Relaxed surfaces of Si2CuP3 (Cmc21)

Miller indices refer to the conventional cell with roughly a = 11.0 Å, b = 6.4 Å, c = 6.0 Å. A slab's termination, or an adsorbate's site, needn't be the most stable one. Unless it was free, the lattice is the bulk crystal's, which may come from another functional.

A (110) slab (4 Cu, 12 P and 8 Si atoms), relaxed in r2SCAN:
24
Lattice="6.106 0 0 0 6.3588 0 0 0 23.362" pbc="T T F"
P 5.33 1.903 7.03
P 2.356 4.159 7.04
Cu 0.213 3.852 7.594
Si 3.343 2.361 7.773
P 2.175 0.911 8.914
Si 3.012 5.198 8.867
Si 6.008 1.077 8.962
P 5.307 5.274 8.972
Cu 3.133 2.09 10.6
P 2.269 4.194 10.752
Si 6.075 4.168 10.788
P 5.376 2.059 10.871
P 2.323 1.053 12.491
Si 3.022 5.302 12.574
P 5.322 5.277 12.61
Cu 0.08 1.022 12.762
Si 2.955 2.035 14.4
P 5.228 2.201 14.448
P 2.254 4.196 14.39
Si 6.065 4.272 14.495
Si 0.29 0.751 15.589
Cu 3.266 5.619 15.768
P 2.277 1.209 16.332
P 5.409 5.312 16.322

A (010) slab (8 Cu, 24 P and 16 Si atoms), relaxed in r2SCAN:
48
Lattice="6.106 0 0 0 11.0007 0 0 0 24.8013" pbc="T T F"
P 2.32 3.625 6.901
P 2.32 7.376 6.901
P 2.438 0 6.998
Cu 0.294 0 7.598
Si 0.338 3.746 7.695
Si 0.338 7.254 7.695
P 5.191 5.5 7.886
Si 2.964 1.849 8.113
Cu 2.979 5.5 8.078
Si 2.964 9.151 8.113
P 5.31 1.864 8.175
P 5.31 9.137 8.175
Cu 6.102 5.5 10.099
P 2.276 1.84 10.293
Si 6.082 1.773 10.308
P 2.287 5.5 10.258
P 2.276 9.161 10.293
Si 6.082 9.228 10.308
Cu 3.104 0 11.295
Si 3.008 3.711 11.342
P 5.321 3.685 11.3
Si 3.008 7.29 11.342
P 5.321 7.316 11.3
P 5.346 0 11.391
P 2.293 0 13.411
Cu 0.051 0 13.507
P 2.268 3.685 13.501
Si 6.061 3.711 13.46
P 2.268 7.316 13.501
Si 6.061 7.29 13.46
Si 3.029 1.773 14.493
P 5.329 1.84 14.508
P 5.34 5.5 14.543
Si 3.029 9.228 14.493
P 5.329 9.161 14.508
Cu 3.049 5.5 14.702
P 2.258 1.864 16.627
P 2.258 9.137 16.627
Si 6.017 1.849 16.688
Cu 6.032 5.5 16.723
Si 6.017 9.151 16.688
P 2.138 5.5 16.915
Si 3.391 3.746 17.107
Si 3.391 7.254 17.107
Cu 3.347 0 17.203
P 5.491 0 17.804
P 5.373 3.625 17.9
P 5.373 7.376 17.9

A (100) slab (4 Cu, 12 P and 8 Si atoms), relaxed in r2SCAN:
24
Lattice="6.106 0 0 0 6.3812 0 0 0 23.3181" pbc="T T F"
P 5.222 1.108 6.761
P 2.169 5.273 6.761
Si 3.278 0.53 7.617
Si 0.225 5.852 7.617
Cu 0.086 1.922 8.747
Cu 3.139 4.459 8.747
P 2.347 2.166 8.853
P 5.4 4.216 8.853
P 5.299 1.03 10.709
Si 2.986 1.134 10.727
Si 6.039 5.248 10.727
P 2.246 5.351 10.709
Si 6.039 2.057 12.591
P 2.246 2.16 12.609
P 5.299 4.221 12.609
Si 2.986 4.324 12.591
P 5.4 1.025 14.465
P 2.347 5.356 14.465
Cu 3.139 1.269 14.571
Cu 0.086 5.112 14.571
Si 0.225 2.661 15.701
Si 3.278 3.72 15.701
P 2.169 2.083 16.557
P 5.222 4.298 16.557

A (310) slab (8 Cu, 24 P and 16 Si atoms), relaxed in r2SCAN:
48
Lattice="6.106 0 0 0 11.0397 0 0 0 24.8061" pbc="T T F"
P 5.641 3.693 6.819
P 5.366 11.024 6.925
P 5.268 7.329 7.223
Cu 3.545 3.696 7.585
P 2.116 9.273 7.703
Si 3.428 0.027 7.859
Cu 0.018 1.841 8.115
P 2.277 1.888 8.143
Si 6.003 5.334 8.145
P 2.268 5.466 8.214
Si 3.277 7.465 8.17
Si 5.992 9.29 8.159
Cu 3.076 9.156 9.973
Si 3.012 1.814 10.237
P 5.329 1.83 10.269
Si 3.039 5.419 10.34
P 5.358 9.192 10.295
P 5.339 5.46 10.356
P 2.304 7.329 11.247
Cu 0.06 7.332 11.315
P 2.265 10.955 11.279
Si 6.055 11.03 11.347
P 2.268 3.593 11.417
Si 6.074 3.613 11.435
Si 3.021 7.348 13.371
P 5.321 7.369 13.389
P 5.318 0.006 13.527
Cu 3.113 3.63 13.491
Si 3.002 10.972 13.459
P 5.357 3.633 13.559
P 2.305 1.77 14.512
P 2.286 5.502 14.45
Si 6.092 5.543 14.466
P 2.276 9.132 14.537
Si 6.065 9.148 14.569
Cu 0.023 1.805 14.833
Si 2.939 1.672 16.648
Si 0.224 3.497 16.636
P 5.321 5.496 16.592
Si 2.95 5.628 16.661
Cu 3.071 9.12 16.691
P 5.33 9.073 16.663
Si 0.375 10.935 16.947
P 5.169 1.689 17.103
Cu 0.492 7.266 17.221
P 2.215 3.632 17.583
P 2.313 10.978 17.881
P 2.588 7.269 17.987
